Relaxed surfaces of RbTeTaO6 (Imma)

Miller indices refer to the conventional cell with roughly a = 7.3 Å, b = 7.2 Å, c = 10.3 Å. A slab's termination, or an adsorbate's site, needn't be the most stable one. Unless it was free, the lattice is the bulk crystal's, which may come from another functional.

A (011) slab (48 O, 8 Rb, 8 Ta and 8 Te atoms), relaxed in r2SCAN with the first 30 atoms held:
72
Lattice="7.2721 0 0 -0.1098 12.6585 0 0 0 27.7136" pbc="T T F"
Te 3.579 2.087 11.948
Ta 7.215 2.087 11.948
Ta 5.37 5.252 11.948
Ta 3.524 8.417 11.948
Te 7.161 8.417 11.948
Ta 1.679 11.581 11.948
O 0.396 0.231 12.33
O 3.184 0.273 12.348
O 1.805 2.637 12.348
O 3.977 6.56 12.33
O 6.765 6.602 12.348
O 5.386 8.966 12.348
O 3.959 2.309 13.843
O 0.269 8.638 13.843
O 6.752 2.354 13.857
O 5.373 4.718 13.857
O 3.061 8.683 13.857
O 1.683 11.047 13.857
Rb 1.745 5.258 14.143
Rb 5.326 11.587 14.143
Te 5.369 3.131 14.902
Te 1.678 9.46 14.902
Rb 1.721 1.004 15.66
Rb 5.303 7.333 15.66
O 5.365 1.544 15.946
O 3.986 3.908 15.946
O 1.674 7.874 15.946
O 0.295 10.238 15.946
O 6.779 3.953 15.96
O 3.088 10.282 15.96
O 5.52 6.547 7.562
O 1.594 3.138 8.221
O 5.29 9.298 8.308
Rb 5.897 3.778 8.416
Rb 1.773 9.651 8.764
Te 1.74 1.43 8.89
Te 5.332 7.609 9.011
O 0.228 1.702 10.014
O 3.253 1.856 10.034
O 3.728 7.954 9.992
O 6.922 8.065 10.035
O 5.361 5.922 10.102
O 1.657 12.068 10.118
Rb 1.851 5.303 10.168
Rb 5.353 11.605 10.194
O 3.975 3.9 11.547
O 6.773 3.944 11.523
O 0.267 10.2 11.522
O 5.352 1.539 11.589
O 1.664 7.867 11.609
O 3.112 10.25 11.564
O 1.751 3.641 17.116
O 3.927 12.339 17.217
O 5.303 9.906 17.303
O 0.312 5.987 17.501
Ta 5.355 0.993 17.762
Te -0.013 4.101 17.829
O 3.026 5.99 17.823
Ta 1.705 7.38 17.764
Ta 7.136 10.408 17.8
Ta 3.501 4.068 17.949
Te 3.543 10.543 17.921
O 6.862 2.235 18.103
O 1.656 11.031 18.104
O 3.044 8.661 18.158
O 6.468 12.19 18.174
O 5.447 4.553 18.321
O 4.09 2.224 18.405
O 0.336 8.643 18.41
O 2.322 4.015 19.515
O 0.961 4.356 19.608
O 4.081 10.916 19.582

A (011) slab (24 O, 4 Rb, 4 Ta and 4 Te atoms), relaxed in r2SCAN with the first 14 atoms held:
36
Lattice="7.2721 0 0 -3.5812 6.3292 0 0 0 26.2185" pbc="T T F"
O 1.919 1.538 11.563
O 0.509 3.944 11.58
O 3.297 3.902 11.563
Ta 0.057 2.087 11.962
Te 3.693 2.087 11.962
Ta 1.902 5.252 11.962
O 6.877 0.231 12.344
O 4.088 0.273 12.362
O 5.467 2.637 12.362
O 3.313 2.309 13.857
O 0.52 2.354 13.871
O 1.899 4.718 13.871
Rb -1.745 5.258 14.157
Te 1.903 3.131 14.916
O 6.885 0.226 7.936
O 4.07 0.29 7.977
O 5.443 2.644 7.977
Rb 1.99 3.08 8.402
Te 5.513 1.026 8.922
Rb -1.712 5.239 9.506
O -0.409 1.824 10.091
O 4.091 1.855 10.097
O 1.902 5.787 10.091
Rb 5.528 1.017 15.551
O 2.01 1.432 15.911
O 3.435 3.875 15.911
O 0.651 3.861 16.147
O -1.521 3.442 17.501
O -0.054 5.958 17.501
Ta 2.131 0.952 17.726
Ta 3.912 4.005 17.726
Te 0.286 4.074 18.125
O -2.642 5.781 18.095
O 0.761 2.135 18.321
O 3.461 2.223 18.338
O 2.207 4.616 18.321

A (301) slab (60 O, 10 Rb, 10 Ta and 10 Te atoms), relaxed in r2SCAN with the first 35 atoms held:
90
Lattice="7.2152 0 0 3.6076 15.8575 0 0 0 27.6395" pbc="T T F"
Te 3.608 5.85 11.662
Te 7.215 5.85 11.662
Ta 5.411 13.779 11.662
O 5.411 6.558 11.83
O 9.019 8.999 12.409
O 4.002 14.95 12.416
O 6.821 14.95 12.416
Rb 5.411 9.637 12.561
O 4.002 4.31 12.702
O 6.821 4.31 12.702
Ta 5.411 2.925 12.85
O 4.002 1.54 12.997
O 6.821 1.54 12.997
Rb 9.019 12.07 13.138
O 3.214 6.757 13.283
O 7.609 6.757 13.283
O 5.411 12.708 13.29
O 9.019 15.149 13.87
Te 0 0 14.038
Te 3.608 0 14.038
Ta 1.804 7.929 14.038
O 1.804 0.708 14.206
O 5.411 3.149 14.785
O 3.214 9.1 14.792
O 7.609 9.1 14.792
Rb 1.804 3.787 14.937
O 4.002 14.318 15.079
O 6.821 14.318 15.079
Ta 5.411 12.932 15.226
O 4.002 11.547 15.373
O 6.821 11.547 15.373
Rb 5.411 6.22 15.515
O 4.002 0.907 15.66
O 6.821 0.907 15.66
O 1.804 6.858 15.666
O 5.366 14.848 6.998
O 7.067 12.365 7.915
Rb 10.044 15.714 7.889
O 4.513 3.38 8.05
O 4.322 12.664 8.161
Ta 6.124 14.1 8.443
O 7.463 15.298 8.64
O 7.029 2.543 8.718
Rb 5.329 7.679 8.798
O 8.018 9.6 8.842
Ta 5.705 3.584 9.414
Te 7.415 11.335 9.439
O 9.22 12.136 9.37
O 5.591 10.603 9.489
Te 3.828 11.542 9.497
O 3.313 9.784 9.844
O 6.852 5.109 9.958
O 5.031 14.692 9.964
Rb 2.412 1.837 10.095
O 4.132 5.014 10.07
Ta 8.882 8.823 10.545
O 6.752 12.868 10.462
O 3.064 7.419 10.633
O 7.528 7.49 10.652
O 5.272 2.581 10.934
O 7.843 10.53 11.099
O 4.083 12.249 11.185
O 1.788 5.162 11.518
O 5.401 9.222 16.243
Ta 5.459 2.129 16.387
Te 3.606 9.971 16.44
Te 7.207 9.99 16.444
O 9.027 10.673 16.59
O 6.628 3.887 16.763
O 3.044 5.317 16.839
O 5.577 13.304 17.172
O 3.914 2.913 17.356
O 3.204 8.359 17.45
Ta 1.806 6.948 17.533
O 7.679 8.392 17.472
Rb 1.64 0.32 17.6
O 6.72 10.837 18.023
O 6.352 1.923 18.135
O 7.554 5.818 18.133
O 3.977 10.783 18.116
Rb 8.667 13.043 18.243
Te 3.372 4.413 18.415
Te 6.947 3.883 18.626
Ta 5.179 12.278 18.701
O 1.936 3.425 19.025
O 2.844 6.152 19.128
O 5.063 4.629 19.196
Rb 5.41 7.961 19.207
O 3.88 13.325 19.408
O 6.428 12.486 20.008
